Relaxed structures: C2/c Pd5B2(201) on Fm-3m Cu(100)

2 cells of Pd5B2(201) on 14 of Cu(100), with [010] along [011]; the film is strained by +1.7% and −1.1% in the plane and −0.2% along its normal. The learned potential PET-MAD placed the film on the substrate, for up to three pairs of terminations. DFT then relaxed up to 6 Å on each side of the interface, with the rest of the substrate held and the rest of the film rigid, and the same atoms of each slab alone.

The interface (24 B, 98 Cu and 60 Pd atoms), relaxed in r2SCAN+rVV10:
182
Lattice="5.0479 0 0 0 17.6675 0 0 0 35.84" pbc="T T F"
Cu 0 -0.001 6.585
Cu 2.524 -0.001 6.585
Cu 0 2.523 6.585
Cu 2.524 2.523 6.585
Cu 0 5.047 6.585
Cu 2.524 5.047 6.585
Cu 0 7.571 6.585
Cu 2.524 7.571 6.585
Cu 0 10.095 6.585
Cu 2.524 10.095 6.585
Cu 0 12.618 6.585
Cu 2.524 12.618 6.585
Cu 0 15.142 6.585
Cu 2.524 15.142 6.585
Cu 1.261 1.261 8.303
Cu 3.785 1.261 8.303
Cu 1.261 3.784 8.303
Cu 3.785 3.784 8.303
Cu 1.261 6.308 8.303
Cu 3.785 6.308 8.303
Cu 1.261 8.832 8.303
Cu 3.785 8.832 8.303
Cu 1.261 11.356 8.303
Cu 3.785 11.356 8.303
Cu 1.261 13.88 8.303
Cu 3.785 13.88 8.303
Cu 1.261 16.404 8.303
Cu 3.785 16.404 8.303
Cu 0.001 0.001 10.081
Cu 2.525 0.001 10.081
Cu 0.001 2.525 10.081
Cu 2.525 2.525 10.081
Cu 0.001 5.049 10.081
Cu 2.525 5.049 10.081
Cu 0.001 7.573 10.081
Cu 2.525 7.573 10.081
Cu 0.001 10.097 10.081
Cu 2.525 10.097 10.081
Cu 0.001 12.62 10.081
Cu 2.525 12.62 10.081
Cu 0.001 15.145 10.081
Cu 2.525 15.145 10.081
Cu 1.262 1.262 11.835
Cu 3.786 1.262 11.835
Cu 1.262 3.786 11.835
Cu 3.786 3.786 11.835
Cu 1.262 6.31 11.835
Cu 3.786 6.31 11.835
Cu 1.262 8.834 11.835
Cu 3.786 8.834 11.835
Cu 1.262 11.358 11.835
Cu 3.786 11.358 11.835
Cu 1.262 13.882 11.835
Cu 3.786 13.882 11.835
Cu 1.262 16.406 11.835
Cu 3.786 16.406 11.835
Cu 0 0.008 13.577
Cu 2.528 0.021 13.583
Cu 2.512 2.53 13.608
Cu 5.032 2.521 13.586
Cu 2.511 5.042 13.626
Cu 5.034 5.048 13.607
Cu 0.015 7.59 13.636
Cu 2.534 7.58 13.64
Cu 0.019 10.107 13.644
Cu 2.542 10.099 13.634
Cu 2.516 12.596 13.609
Cu 5.04 12.599 13.629
Cu 2.519 15.149 13.587
Cu 5.042 15.141 13.603
Cu 1.26 13.871 15.349
Cu 3.734 13.892 15.332
Cu 1.281 16.45 15.313
Cu 3.784 16.46 15.336
Cu 1.243 1.263 15.35
Cu 3.797 1.253 15.383
Cu 1.176 3.747 15.388
Cu 3.776 3.731 15.382
Cu 1.241 6.28 15.392
Cu 3.796 6.297 15.377
Cu 1.318 8.881 15.434
Cu 3.841 8.867 15.444
Cu 1.292 11.379 15.472
Cu 3.772 11.352 15.459
Cu 2.479 4.904 17.004
Cu 4.941 12.763 17.03
Cu 2.502 15.129 17.028
Cu 0.018 15.287 16.98
Cu 2.438 2.392 17.098
Cu 2.566 7.506 17.112
Cu 0.076 7.596 17.104
Cu 0.093 0.089 17.175
Cu 2.536 17.607 17.159
Cu 5.008 2.545 17.32
Cu 4.871 5.028 17.27
Cu 2.646 10.073 17.3
Cu 0.123 10.22 17.325
Cu 2.45 12.596 17.464
Pd 1.456 5.89 18.937
Pd 3.924 14.334 18.915
B 4.467 1.7 19.144
Pd 3.255 3.524 19.135
Pd 1.35 8.644 19.149
Pd 1.331 16.001 19.105
Pd 3.908 7.207 19.242
B 1.978 10.672 19.225
Pd 1.424 1.177 19.329
Pd 0.556 12.178 19.293
Pd 3.88 17.271 19.294
B 1.92 14.01 19.407
B 4.576 5.254 19.512
Pd 3.913 10.015 19.616
Pd 0.58 3.636 20.446
Pd 2.929 12.444 20.569
B 4.91 8.509 20.898
B 2.362 17.388 20.856
Pd 3.683 1.559 21.103
Pd 3.123 5.329 21.145
Pd 0.586 14.184 21.123
Pd 1.177 10.315 21.221
Pd 3.059 15.406 21.241
Pd 0.535 6.556 21.308
B 2.427 3.371 21.384
B 4.859 12.215 21.441
Pd 0.437 17.017 21.613
Pd 2.933 8.155 21.672
Pd 1.309 1.833 22.481
Pd 3.846 10.661 22.54
B 1.951 6.662 22.927
B 4.465 15.516 22.886
Pd 3.798 3.413 23.049
Pd 1.291 4.619 23.127
Pd 0.526 8.482 23.115
Pd 1.259 12.276 23.06
Pd 3.799 13.484 23.108
Pd 3.073 17.346 23.064
B 4.439 1.426 23.312
B 1.903 10.277 23.343
Pd 1.369 15.105 23.644
Pd 3.895 6.252 23.657
Pd 2.951 8.763 24.467
Pd 0.427 17.596 24.467
B 4.918 4.739 24.77
B 2.394 13.573 24.77
Pd 3.06 1.508 25.02
Pd 0.55 2.726 25.046
Pd 1.25 6.58 24.998
Pd 0.536 10.341 25.02
Pd 3.074 11.56 25.046
Pd 3.773 15.414 24.998
B 4.887 8.307 25.213
B 2.363 17.141 25.213
Pd 3.008 4.292 25.565
Pd 0.484 13.126 25.565
Pd 3.809 6.831 26.439
Pd 1.285 15.665 26.439
B 1.884 2.789 26.753
B 4.408 11.623 26.753
Pd 0.656 4.684 26.851
Pd 1.16 8.435 26.916
Pd 3.18 13.518 26.851
Pd 3.684 17.268 26.916
Pd 1.168 0.814 27.001
Pd 3.692 9.647 27.001
B 1.933 6.593 27.478
B 4.457 15.427 27.478
Pd 3.778 2.608 27.671
Pd 1.254 11.441 27.671
B 4.77 0.944 28.571
Pd 2.846 5.024 28.583
B 2.246 9.777 28.571
Pd 0.322 13.858 28.583
B 4.79 4.371 28.67
B 2.266 13.205 28.67
Pd 1.117 2.779 28.857
Pd 0.327 6.404 28.884
Pd 3.641 11.613 28.857
Pd 2.851 15.237 28.884
Pd 2.893 7.854 28.992
Pd 0.369 16.688 28.992
Pd 2.905 0.526 29.304
Pd 0.381 9.36 29.304

The strained slab of C2/c Pd5B2(201) alone (24 B and 60 Pd atoms), relaxed in r2SCAN+rVV10:
84
Lattice="5.0479 0 0 0 17.6675 0 0 0 24" pbc="T T F"
Pd 1.358 5.674 6.775
Pd 3.882 14.508 6.775
Pd 3.922 7.208 7.11
Pd 1.398 16.042 7.11
Pd 3.138 3.388 7.182
Pd 1.411 8.616 7.193
Pd 0.614 12.222 7.182
Pd 3.935 17.45 7.193
B 4.53 1.816 7.346
B 2.007 10.65 7.346
B 4.525 5.253 7.433
B 2.001 14.086 7.434
Pd 1.426 1.19 7.574
Pd 3.95 10.024 7.574
Pd 0.451 3.631 8.438
Pd 2.975 12.464 8.438
B 4.914 8.459 8.715
B 2.39 17.293 8.714
Pd 3.086 5.35 9.024
Pd 0.562 14.184 9.024
Pd 3.678 1.506 9.2
Pd 0.569 6.555 9.186
Pd 1.154 10.34 9.2
Pd 3.092 15.388 9.187
B 2.382 3.372 9.301
B 4.905 12.205 9.301
Pd 2.971 8.164 9.613
Pd 0.447 16.998 9.613
Pd 1.295 1.857 10.47
Pd 3.819 10.691 10.47
B 1.931 6.687 10.848
B 4.455 15.52 10.848
Pd 3.776 3.461 10.994
Pd 0.513 8.469 11.049
Pd 1.252 12.295 10.994
Pd 3.037 17.303 11.049
Pd 1.278 4.643 11.06
Pd 3.801 13.477 11.06
B 4.421 1.452 11.303
B 1.897 10.286 11.303
Pd 3.883 6.253 11.576
Pd 1.359 15.087 11.576
Pd 2.937 8.767 12.412
Pd 0.413 17.601 12.412
B 4.904 4.744 12.715
B 2.38 13.578 12.715
Pd 1.235 6.585 12.943
Pd 3.759 15.418 12.943
Pd 3.046 1.512 12.964
Pd 0.536 2.731 12.991
Pd 0.522 10.346 12.964
Pd 3.06 11.564 12.991
B 4.872 8.312 13.158
B 2.348 17.146 13.158
Pd 2.994 4.296 13.51
Pd 0.47 13.13 13.51
Pd 3.794 6.835 14.384
Pd 1.27 15.669 14.384
B 1.87 2.793 14.698
B 4.394 11.627 14.698
Pd 0.642 4.689 14.796
Pd 3.166 13.523 14.796
Pd 1.153 0.818 14.945
Pd 1.145 8.439 14.861
Pd 3.677 9.652 14.945
Pd 3.669 17.273 14.861
B 1.919 6.598 15.422
B 4.443 15.431 15.422
Pd 3.763 2.612 15.616
Pd 1.24 11.446 15.616
B 4.756 0.948 16.516
Pd 2.832 5.028 16.528
B 2.232 9.782 16.516
Pd 0.308 13.862 16.528
B 4.775 4.376 16.615
B 2.251 13.21 16.615
Pd 1.103 2.783 16.802
Pd 0.312 6.408 16.829
Pd 3.627 11.617 16.802
Pd 2.836 15.242 16.829
Pd 2.878 7.859 16.937
Pd 0.354 16.693 16.937
Pd 2.89 0.53 17.249
Pd 0.366 9.364 17.249

The interface (24 B, 98 Cu and 60 Pd atoms), relaxed in r2SCAN+rVV10:
182
Lattice="5.0479 0 0 0 17.6675 0 0 0 38.4" pbc="T T F"
Cu 0 -0.001 7.62
Cu 2.524 -0.001 7.62
Cu 0 2.523 7.62
Cu 2.524 2.523 7.62
Cu 0 5.047 7.62
Cu 2.524 5.047 7.62
Cu 0 7.571 7.62
Cu 2.524 7.571 7.62
Cu 0 10.095 7.62
Cu 2.524 10.095 7.62
Cu 0 12.618 7.62
Cu 2.524 12.618 7.62
Cu 0 15.142 7.62
Cu 2.524 15.142 7.62
Cu 1.261 1.261 9.338
Cu 3.785 1.261 9.338
Cu 1.261 3.784 9.338
Cu 3.785 3.784 9.338
Cu 1.261 6.308 9.338
Cu 3.785 6.308 9.338
Cu 1.261 8.832 9.338
Cu 3.785 8.832 9.338
Cu 1.261 11.356 9.338
Cu 3.785 11.356 9.338
Cu 1.261 13.88 9.338
Cu 3.785 13.88 9.338
Cu 1.261 16.404 9.338
Cu 3.785 16.404 9.338
Cu 0.001 0.001 11.115
Cu 2.525 0.001 11.115
Cu 0.001 2.525 11.115
Cu 2.525 2.525 11.115
Cu 0.001 5.049 11.115
Cu 2.525 5.049 11.115
Cu 0.001 7.573 11.115
Cu 2.525 7.573 11.115
Cu 0.001 10.097 11.115
Cu 2.525 10.097 11.115
Cu 0.001 12.62 11.115
Cu 2.525 12.62 11.115
Cu 0.001 15.145 11.115
Cu 2.525 15.145 11.115
Cu 1.262 1.262 12.869
Cu 3.786 1.262 12.869
Cu 1.262 3.786 12.869
Cu 3.786 3.786 12.869
Cu 1.262 6.31 12.869
Cu 3.786 6.31 12.869
Cu 1.262 8.834 12.869
Cu 3.786 8.834 12.869
Cu 1.262 11.358 12.869
Cu 3.786 11.358 12.869
Cu 1.262 13.882 12.869
Cu 3.786 13.882 12.869
Cu 1.262 16.406 12.869
Cu 3.786 16.406 12.869
Cu 2.525 2.501 14.649
Cu 0.004 7.595 14.635
Cu 2.525 7.586 14.628
Cu 2.507 10.095 14.628
Cu 0.002 12.62 14.64
Cu 2.515 12.633 14.621
Cu 0.012 15.142 14.642
Cu 2.537 15.146 14.647
Cu 0.009 0.016 14.659
Cu 2.535 0.016 14.662
Cu 5.043 2.498 14.653
Cu 0.005 5.031 14.661
Cu 2.527 5.028 14.661
Cu 5.039 10.1 14.653
Cu 1.25 3.703 16.428
Cu 3.781 3.706 16.425
Cu 1.278 6.362 16.367
Cu 3.806 6.355 16.367
Cu 3.744 8.84 16.428
Cu 1.272 8.866 16.446
Cu 1.268 11.361 16.425
Cu 3.72 11.386 16.36
Cu 1.286 13.857 16.413
Cu 3.801 13.886 16.418
Cu 1.284 16.411 16.388
Cu 3.818 16.409 16.411
Cu 1.268 1.273 16.504
Cu 3.791 1.253 16.511
Cu 2.514 5.019 17.982
Cu 0.008 5.091 17.999
Cu 4.889 10.205 18.01
Cu 5.013 12.639 18.144
Cu 2.534 15.091 18.13
Cu 2.599 7.537 18.206
Cu 0.08 7.65 18.226
Cu 2.599 12.492 18.244
Cu 0.102 15.189 18.165
Cu 2.51 17.57 18.176
Cu 0.076 17.65 18.266
Cu 2.487 2.506 18.427
Cu 4.999 2.562 18.372
Cu 2.432 10.063 18.474
B 4.453 16.421 19.876
Pd 3.772 4.478 20.041
Pd 1.307 5.965 19.987
B 1.97 8.014 20.12
Pd 1.288 13.444 20.089
Pd 3.84 14.422 20.137
Pd 3.64 0.722 20.205
Pd 0.502 9.459 20.177
B 1.889 11.44 20.184
Pd 1.435 16.233 20.32
B 4.567 2.651 20.433
Pd 1.129 1.347 20.52
Pd 3.887 7.297 20.482
Pd 2.977 9.86 21.149
B 4.901 5.778 21.682
B 2.34 14.661 21.729
Pd 0.714 3.855 21.807
Pd 0.549 11.488 21.893
Pd 3.206 2.645 22.02
Pd 3.058 12.594 21.977
Pd 3.743 16.401 21.96
B 2.39 0.682 22.147
Pd 1.193 7.592 22.07
B 4.808 9.538 22.248
Pd 2.957 5.444 22.5
Pd 0.406 14.282 22.51
Pd 1.299 16.821 23.186
Pd 3.83 7.966 23.301
B 1.904 3.922 23.689
B 4.422 12.751 23.671
Pd 3.706 0.665 23.845
Pd 1.173 1.913 23.794
Pd 0.503 5.668 23.845
Pd 1.23 9.576 23.838
Pd 3.03 14.556 23.847
Pd 3.752 10.733 23.871
B 4.46 16.385 24.119
B 1.916 7.581 24.162
Pd 1.337 12.362 24.432
Pd 3.852 3.527 24.472
Pd 2.909 6.026 25.255
Pd 0.385 14.86 25.255
B 4.896 2.025 25.602
B 2.372 10.859 25.602
Pd 0.503 0.01 25.84
Pd 1.211 3.818 25.758
Pd 0.483 7.592 25.761
Pd 3.027 8.844 25.84
Pd 3.735 12.652 25.758
Pd 3.007 16.426 25.761
B 4.861 5.57 26
B 2.337 14.404 26
Pd 2.943 1.576 26.313
Pd 0.419 10.41 26.313
Pd 3.795 4.099 27.199
Pd 1.271 12.933 27.199
B 1.926 0.032 27.483
B 4.45 8.866 27.483
Pd 0.63 1.971 27.708
Pd 1.162 5.678 27.675
Pd 3.154 10.804 27.708
Pd 3.686 14.511 27.675
Pd 3.695 6.897 27.783
Pd 1.171 15.731 27.783
Pd 1.395 8.57 28.2
Pd 3.919 17.404 28.2
B 1.958 3.879 28.306
B 4.481 12.713 28.306
Pd 2.996 2.302 29.259
Pd 0.472 11.136 29.259
Pd 1.379 0.046 29.588
B 2.346 7.195 29.586
Pd 3.903 8.88 29.588
B 4.87 16.029 29.586
B 4.971 1.641 29.703
Pd 0.414 3.7 29.745
B 2.446 10.475 29.703
Pd 2.938 12.534 29.745
Pd 2.927 5.18 29.795
Pd 0.403 14.014 29.795
Pd 0.426 6.604 30.089
Pd 2.95 15.438 30.089
Pd 4.026 0.217 30.835
Pd 1.502 9.051 30.835

The strained slab of C2/c Pd5B2(201) alone (24 B and 60 Pd atoms), relaxed in r2SCAN+rVV10:
84
Lattice="5.0479 0 0 0 17.6675 0 0 0 24" pbc="T T F"
Pd 3.862 4.486 6.624
Pd 1.425 6.003 6.589
Pd 1.339 13.32 6.624
Pd 3.948 14.836 6.591
Pd 3.188 0.698 6.677
Pd 0.665 9.532 6.677
B 2.061 8.004 6.794
B 4.584 16.837 6.794
B 4.505 2.574 7.022
Pd 3.98 7.312 7.031
B 1.979 11.408 7.022
Pd 1.455 16.146 7.03
Pd 0.55 0.975 7.767
Pd 3.074 9.809 7.768
B 4.936 5.705 8.107
B 2.411 14.54 8.108
Pd 0.728 3.801 8.378
Pd 3.248 12.634 8.382
Pd 3.173 2.627 8.573
Pd 0.645 11.462 8.572
Pd 1.206 7.628 8.656
Pd 3.728 16.463 8.656
B 2.4 0.661 8.776
B 4.924 9.493 8.774
Pd 3 5.453 9.07
Pd 0.475 14.287 9.07
Pd 3.842 7.976 9.893
Pd 1.316 16.81 9.893
B 1.919 3.948 10.253
B 4.442 12.782 10.253
Pd 1.2 1.936 10.424
Pd 0.522 5.673 10.408
Pd 3.724 10.769 10.426
Pd 3.046 14.508 10.409
Pd 3.737 0.72 10.471
Pd 1.213 9.554 10.47
B 1.93 7.561 10.74
B 4.453 16.394 10.739
Pd 3.861 3.539 11.047
Pd 1.337 12.372 11.046
Pd 2.919 6.026 11.848
Pd 0.395 14.86 11.848
B 4.905 2.025 12.195
B 2.381 10.859 12.195
Pd 0.513 0.01 12.433
Pd 1.221 3.818 12.351
Pd 0.493 7.592 12.354
Pd 3.037 8.844 12.433
Pd 3.745 12.652 12.351
Pd 3.017 16.426 12.354
B 4.871 5.57 12.592
B 2.347 14.404 12.592
Pd 2.953 1.576 12.906
Pd 0.429 10.41 12.906
Pd 3.804 4.099 13.792
Pd 1.28 12.933 13.792
B 1.936 0.032 14.075
B 4.46 8.866 14.075
Pd 0.64 1.971 14.301
Pd 1.172 5.678 14.268
Pd 3.164 10.804 14.301
Pd 3.696 14.511 14.268
Pd 3.705 6.897 14.376
Pd 1.181 15.731 14.376
Pd 1.405 8.57 14.793
Pd 3.929 17.404 14.793
B 1.967 3.879 14.899
B 4.491 12.713 14.899
Pd 3.005 2.302 15.852
Pd 0.481 11.136 15.852
Pd 1.389 0.046 16.181
B 2.356 7.195 16.179
Pd 3.913 8.88 16.181
B 4.88 16.029 16.179
B 4.98 1.641 16.296
Pd 0.423 3.7 16.338
B 2.456 10.475 16.296
Pd 2.947 12.534 16.338
Pd 2.936 5.18 16.388
Pd 0.413 14.014 16.388
Pd 0.436 6.604 16.682
Pd 2.96 15.438 16.682
Pd 4.036 0.217 17.428
Pd 1.512 9.051 17.428

The interface (24 B, 98 Cu and 60 Pd atoms), relaxed in r2SCAN+rVV10:
182
Lattice="5.0479 0 0 0 17.6675 0 0 0 35.84" pbc="T T F"
Cu 0 -0.001 6.629
Cu 2.524 -0.001 6.629
Cu 0 2.523 6.629
Cu 2.524 2.523 6.629
Cu 0 5.047 6.629
Cu 2.524 5.047 6.629
Cu 0 7.571 6.629
Cu 2.524 7.571 6.629
Cu 0 10.095 6.629
Cu 2.524 10.095 6.629
Cu 0 12.618 6.629
Cu 2.524 12.618 6.629
Cu 0 15.142 6.629
Cu 2.524 15.142 6.629
Cu 1.261 1.261 8.347
Cu 3.785 1.261 8.347
Cu 1.261 3.784 8.347
Cu 3.785 3.784 8.347
Cu 1.261 6.308 8.347
Cu 3.785 6.308 8.347
Cu 1.261 8.832 8.347
Cu 3.785 8.832 8.347
Cu 1.261 11.356 8.347
Cu 3.785 11.356 8.347
Cu 1.261 13.88 8.347
Cu 3.785 13.88 8.347
Cu 1.261 16.404 8.347
Cu 3.785 16.404 8.347
Cu 0.001 0.001 10.124
Cu 2.525 0.001 10.124
Cu 0.001 2.525 10.124
Cu 2.525 2.525 10.124
Cu 0.001 5.049 10.124
Cu 2.525 5.049 10.124
Cu 0.001 7.573 10.124
Cu 2.525 7.573 10.124
Cu 0.001 10.097 10.124
Cu 2.525 10.097 10.124
Cu 0.001 12.62 10.124
Cu 2.525 12.62 10.124
Cu 0.001 15.145 10.124
Cu 2.525 15.145 10.124
Cu 1.262 1.262 11.878
Cu 3.786 1.262 11.878
Cu 1.262 3.786 11.878
Cu 3.786 3.786 11.878
Cu 1.262 6.31 11.878
Cu 3.786 6.31 11.878
Cu 1.262 8.834 11.878
Cu 3.786 8.834 11.878
Cu 1.262 11.358 11.878
Cu 3.786 11.358 11.878
Cu 1.262 13.882 11.878
Cu 3.786 13.882 11.878
Cu 1.262 16.406 11.878
Cu 3.786 16.406 11.878
Cu 5.045 0.022 13.641
Cu 0.017 12.587 13.564
Cu 2.512 12.584 13.561
Cu 2.477 15.181 13.605
Cu 5.035 15.17 13.601
Cu 2.507 0.024 13.655
Cu 0.034 2.532 13.679
Cu 2.548 2.53 13.684
Cu 2.56 5.05 13.707
Cu 0.042 5.056 13.719
Cu 0.032 10.045 13.686
Cu 2.547 10.047 13.679
Cu 0.019 7.559 13.798
Cu 2.547 7.564 13.772
Cu 3.727 13.852 15.171
Cu 3.86 11.411 15.318
Cu 1.215 13.826 15.296
Cu 3.821 1.227 15.446
Cu 1.341 11.428 15.38
Cu 1.181 16.401 15.42
Cu 3.754 16.408 15.357
Cu 1.268 1.219 15.482
Cu 3.876 3.725 15.498
Cu 1.335 3.756 15.509
Cu 3.817 6.206 15.586
Cu 1.371 6.267 15.604
Cu 1.306 8.922 15.601
Cu 3.773 8.916 15.626
Cu 4.875 14.935 16.929
Cu 2.478 14.948 16.973
Cu 0.019 7.547 17.119
Cu 2.532 17.418 17.163
Cu 4.921 0.035 17.339
Cu 2.622 2.183 17.303
Cu 0.117 2.554 17.278
Cu 0.096 10.611 17.251
Cu 2.677 10.697 17.262
Cu 3.668 12.875 17.341
Cu 2.668 4.511 17.42
Cu 0.154 5.072 17.502
Cu 1.145 12.849 17.68
Pd 2.889 6.815 18.051
Cu 1.572 8.865 18.156
Pd 1.043 15.88 18.718
Pd 4.082 9.201 19.019
B 4.848 14.009 18.988
Pd 1.565 0.751 19.206
Pd 4.051 1.852 19.447
Pd 1.428 3.412 19.426
B 2.057 5.443 19.436
Pd 3.556 15.721 19.374
Pd 0.542 6.882 19.584
Pd 1.538 10.934 19.579
Pd 4.129 12.075 19.59
B 4.761 17.554 19.759
Pd 3.978 4.682 19.856
B 2.297 8.993 20.064
Pd 1.603 13.704 20.167
Pd 3.072 7.235 20.89
B 5.046 3.306 21.197
B 2.631 12.144 21.217
Pd 0.609 16.257 21.24
Pd 0.733 8.92 21.438
Pd 3.206 17.651 21.352
Pd 1.332 5.068 21.509
Pd 4.025 13.946 21.498
B 2.637 15.617 21.496
Pd 0.651 1.359 21.643
Pd 3.311 10.174 21.562
B 5.026 6.954 21.741
Pd 3.085 2.858 21.926
Pd 0.657 11.741 22.058
Pd 4.002 5.399 22.821
Pd 1.617 14.277 22.913
B 2.09 1.498 23.298
B 4.663 10.294 23.314
Pd 1.414 7.008 23.397
Pd 3.268 12.079 23.437
Pd 3.957 15.852 23.415
Pd 0.697 3.256 23.469
Pd 3.987 8.268 23.477
B 4.659 13.869 23.638
Pd 1.527 17.139 23.58
B 2.069 5.024 23.654
Pd 4.059 0.991 23.955
Pd 1.571 9.833 23.989
Pd 3.14 3.503 24.769
Pd 0.616 12.337 24.769
B 2.54 8.316 25.091
B 0.016 17.149 25.091
Pd 3.286 6.317 25.336
Pd 0.762 15.151 25.336
Pd 1.408 1.39 25.421
Pd 0.774 5.072 25.419
Pd 3.932 10.223 25.421
Pd 3.298 13.906 25.419
B 0.013 3.074 25.596
B 2.536 11.907 25.596
Pd 0.65 7.871 25.948
Pd 3.174 16.705 25.948
Pd 3.953 1.58 26.774
Pd 1.429 10.414 26.774
B 4.56 6.359 27.048
B 2.036 15.193 27.048
Pd 3.787 4.398 27.239
Pd 3.293 8.231 27.162
Pd 1.262 13.232 27.239
Pd 0.769 17.064 27.162
Pd 1.174 3.231 27.494
Pd 3.697 12.065 27.494
B 2.049 1.361 27.809
B 4.572 10.195 27.809
Pd 1.309 6.093 28.126
Pd 3.833 14.927 28.126
B 2.453 4.492 28.778
B 4.977 13.326 28.778
Pd 0.435 8.586 28.878
Pd 2.958 17.419 28.878
B 2.357 7.875 28.982
B 4.881 16.709 28.982
Pd 3.741 6.319 29.148
Pd 1.218 15.153 29.148
Pd 0.467 1.031 29.238
Pd 2.99 9.865 29.238
Pd 3.102 2.595 29.256
Pd 0.578 11.429 29.256

The strained slab of C2/c Pd5B2(201) alone (24 B and 60 Pd atoms), relaxed in r2SCAN+rVV10:
84
Lattice="5.0479 0 0 0 17.6675 0 0 0 24" pbc="T T F"
Pd 3.06 6.917 6.599
Pd 0.533 15.754 6.601
Pd 1.554 0.546 7.349
Pd 4.075 9.379 7.348
Pd 4.123 1.969 7.656
Pd 1.581 3.413 7.697
B 2.09 5.464 7.671
Pd 1.597 10.804 7.656
Pd 4.103 12.247 7.695
B 4.611 14.297 7.67
Pd 0.627 7.066 7.779
B 2.166 8.776 7.826
Pd 3.148 15.899 7.78
B 4.691 17.608 7.825
Pd 4.065 4.849 8.194
Pd 1.538 13.683 8.194
B 0.068 3.285 9.198
Pd 3.113 7.42 9.224
B 2.59 12.119 9.196
Pd 0.589 16.255 9.225
Pd 3.308 0.2 9.595
Pd 0.783 9.034 9.596
Pd 1.401 5.171 9.683
Pd 3.924 14.004 9.682
Pd 0.794 1.432 9.782
Pd 3.317 10.266 9.781
B 0.06 7.069 9.912
B 2.584 15.902 9.912
Pd 3.201 3.002 10.174
Pd 0.677 11.836 10.174
Pd 4.103 5.526 11.041
Pd 1.578 14.36 11.041
B 4.684 10.418 11.449
B 2.16 1.585 11.45
Pd 0.757 3.338 11.638
Pd 1.485 7.105 11.572
Pd 3.281 12.171 11.638
Pd 4.009 15.938 11.572
Pd 4.066 8.379 11.68
Pd 1.543 17.213 11.681
B 2.137 5.109 11.819
B 4.661 13.943 11.819
Pd 4.13 1.089 12.146
Pd 1.606 9.922 12.146
Pd 3.194 3.591 12.937
Pd 0.67 12.425 12.937
B 2.595 8.404 13.259
B 0.071 17.238 13.259
Pd 3.341 6.405 13.504
Pd 0.817 15.239 13.504
Pd 1.463 1.478 13.589
Pd 0.829 5.16 13.587
Pd 3.987 10.312 13.589
Pd 3.353 13.994 13.587
B 0.067 3.162 13.764
B 2.591 11.996 13.764
Pd 0.705 7.959 14.116
Pd 3.229 16.793 14.116
Pd 4.007 1.668 14.942
Pd 1.483 10.502 14.942
B 4.615 6.448 15.216
B 2.091 15.281 15.216
Pd 3.347 8.319 15.33
Pd 0.823 17.153 15.33
Pd 3.841 4.486 15.407
Pd 1.317 13.32 15.407
Pd 1.228 3.32 15.661
Pd 3.752 12.153 15.661
B 2.103 1.45 15.977
B 4.627 10.284 15.977
Pd 1.364 6.181 16.294
Pd 3.888 15.015 16.294
B 2.508 4.58 16.946
B 5.032 13.414 16.946
Pd 0.489 8.674 17.046
Pd 3.013 17.508 17.046
B 2.411 7.963 17.149
B 4.935 16.797 17.149
Pd 3.796 6.408 17.316
Pd 1.272 15.242 17.316
Pd 0.521 1.12 17.406
Pd 3.156 2.683 17.424
Pd 3.045 9.953 17.406
Pd 0.632 11.517 17.424
